Relaxed surfaces of LaCeSn6 (Fm-3m)

Miller indices refer to the conventional cell with roughly a = 9.6 Å. A slab's termination, or an adsorbate's site, needn't be the most stable one. Unless it was free, the lattice is the bulk crystal's, which may come from another functional.

A (111) slab (2 Ce, 2 La and 12 Sn atoms, net moment 2.2 μB), relaxed in RPBE with the first 8 atoms held:
16
Lattice="6.8207 0 0 -3.4104 5.9069 0 0 0 23.9936" pbc="T T F"
La 0 0 10.605
Sn 3.41 0 10.605
Sn -1.705 2.953 10.605
Sn 1.705 2.953 10.605
Sn 0 1.969 13.389
Ce 3.41 1.969 13.389
Sn -1.705 4.922 13.389
Sn 1.705 4.922 13.389
Sn 1.831 1.057 7.804
Sn 4.99 1.057 7.804
Sn 3.41 3.792 7.804
Ce 0 3.938 8.049
La 0 3.938 16.022
Sn 1.582 0.914 16.158
Sn 5.238 0.914 16.158
Sn 3.41 4.08 16.158

A (111) slab (2 Ce, 2 La and 12 Sn atoms, net moment 2.2 μB), relaxed in RPBE with the first 8 atoms held:
16
Lattice="6.8207 0 0 -3.4104 5.9069 0 0 0 23.9936" pbc="T T F"
Sn 1.831 1.057 6.554
Sn 4.99 1.057 6.554
Sn 3.41 3.792 6.554
Ce 0 3.938 6.799
La 0 0 9.355
Sn 3.41 0 9.355
Sn -1.705 2.953 9.355
Sn 1.705 2.953 9.355
Ce 3.41 1.969 12.023
Sn 0 1.884 12.196
Sn -1.779 4.965 12.196
Sn 1.779 4.965 12.196
La 0 3.938 14.759
Sn 1.629 0.941 14.928
Sn 5.192 0.941 14.928
Sn 3.41 4.026 14.928

A (111) slab with H added as an adsorbate (2 Ce, 1 H, 2 La and 12 Sn atoms, net moment 1.9 μB), relaxed in RPBE with the first 8 atoms held:
17
Lattice="6.8207 0 0 -3.4104 5.9069 0 0 0 23.9936" pbc="T T F"
Sn 1.582 0.914 6.586
Sn 5.238 0.914 6.586
Sn 3.41 4.08 6.586
La 0 3.938 6.722
Sn 0 1.969 9.355
Ce 3.41 1.969 9.355
Sn -1.705 4.922 9.355
Sn 1.705 4.922 9.355
Sn 1.726 2.912 12.145
Sn 5.084 2.936 12.131
La 3.395 5.878 12.079
Sn 3.397 0.145 12.182
Ce -0.083 4.014 14.726
Sn 4.957 1.11 14.867
Sn 1.832 1.174 14.933
Sn 3.422 3.931 14.981
H -1.876 4.181 16.212

A (111) slab with H added as an adsorbate (2 Ce, 1 H, 2 La and 12 Sn atoms, net moment 2 μB), relaxed in RPBE with the first 8 atoms held:
17
Lattice="6.8207 0 0 -3.4104 5.9069 0 0 0 23.9936" pbc="T T F"
Sn 1.831 1.057 6.554
Sn 4.99 1.057 6.554
Sn 3.41 3.792 6.554
Ce 0 3.938 6.799
La 0 0 9.355
Sn 3.41 0 9.355
Sn -1.705 2.953 9.355
Sn 1.705 2.953 9.355
Ce 3.403 2.003 12.044
Sn -1.732 4.939 12.149
Sn 1.672 4.956 12.14
Sn -0.004 1.842 12.206
La -0.114 3.871 14.83
Sn 5.242 0.787 14.913
Sn 1.562 0.877 14.861
Sn 3.336 3.887 14.939
H -2.112 3.732 16.262

A (111) slab with H added as an adsorbate (2 Ce, 1 H, 2 La and 12 Sn atoms, net moment 2 μB), relaxed in RPBE with the first 8 atoms held:
17
Lattice="6.8207 0 0 -3.4104 5.9069 0 0 0 23.9936" pbc="T T F"
Sn 1.582 0.914 6.586
Sn 5.238 0.914 6.586
Sn 3.41 4.08 6.586
La 0 3.938 6.722
Sn 0 1.969 9.355
Ce 3.41 1.969 9.355
Sn -1.705 4.922 9.355
Sn 1.705 4.922 9.355
Sn 3.443 0.009 12.063
Sn 1.729 2.977 12.063
La 0.051 0.03 12.153
Sn 4.958 2.862 12.158
Ce -0.057 3.905 14.594
Sn 4.843 1.019 14.899
Sn 3.304 3.684 14.899
Sn 1.663 0.96 15.176
H 1.548 0.894 16.96

A (111) slab with CO added as an adsorbate (1 C, 2 Ce, 2 La, 1 O and 12 Sn atoms, net moment 2.1 μB), relaxed in RPBE with the first 8 atoms held:
18
Lattice="6.8207 0 0 -3.4104 5.9069 0 0 0 23.9936" pbc="T T F"
Sn 1.582 0.914 6.586
Sn 5.238 0.914 6.586
Sn 3.41 4.08 6.586
La 0 3.938 6.722
Sn 0 1.969 9.355
Ce 3.41 1.969 9.355
Sn -1.705 4.922 9.355
Sn 1.705 4.922 9.355
La -3.4 5.899 12.066
Sn 3.423 0.093 12.166
Sn 1.798 2.897 12.165
Sn 5.037 2.891 12.176
Ce 0.05 3.9 14.698
Sn 1.843 1.027 14.909
Sn 3.435 3.793 14.922
Sn 4.996 1.051 14.95
C 0.736 3.327 17.18
O 1.013 3.103 18.277

A (111) slab with CO added as an adsorbate (1 C, 2 Ce, 2 La, 1 O and 12 Sn atoms, net moment 2 μB), relaxed in RPBE with the first 8 atoms held:
18
Lattice="6.8207 0 0 -3.4104 5.9069 0 0 0 23.9936" pbc="T T F"
Sn 1.831 1.057 6.554
Sn 4.99 1.057 6.554
Sn 3.41 3.792 6.554
Ce 0 3.938 6.799
La 0 0 9.355
Sn 3.41 0 9.355
Sn -1.705 2.953 9.355
Sn 1.705 2.953 9.355
Ce 3.41 1.96 12.024
Sn 0 1.87 12.187
Sn -1.782 4.951 12.186
Sn 1.782 4.951 12.186
La 0 3.872 14.814
Sn 1.622 0.89 14.889
Sn 5.199 0.89 14.889
Sn 3.41 4.057 14.915
C 0 2.833 17.337
O 0 2.383 18.396

A (111) slab (2 Ce, 2 La and 12 Sn atoms, net moment 2 μB), relaxed in RPBE with the first 8 atoms held:
16
Lattice="6.8207 0 0 -3.4104 5.9069 0 0 0 23.9936" pbc="T T F"
Sn 1.582 0.914 6.586
Sn 5.238 0.914 6.586
Sn 3.41 4.08 6.586
La 0 3.938 6.722
Sn 0 1.969 9.355
Ce 3.41 1.969 9.355
Sn -1.705 4.922 9.355
Sn 1.705 4.922 9.355
La 6.814 0.003 12.06
Sn 3.404 0.091 12.156
Sn 1.776 2.912 12.154
Sn 5.034 2.912 12.156
Ce -0.002 3.939 14.651
Sn 1.816 1.055 14.922
Sn 4.992 1.055 14.92
Sn 3.405 3.805 14.922
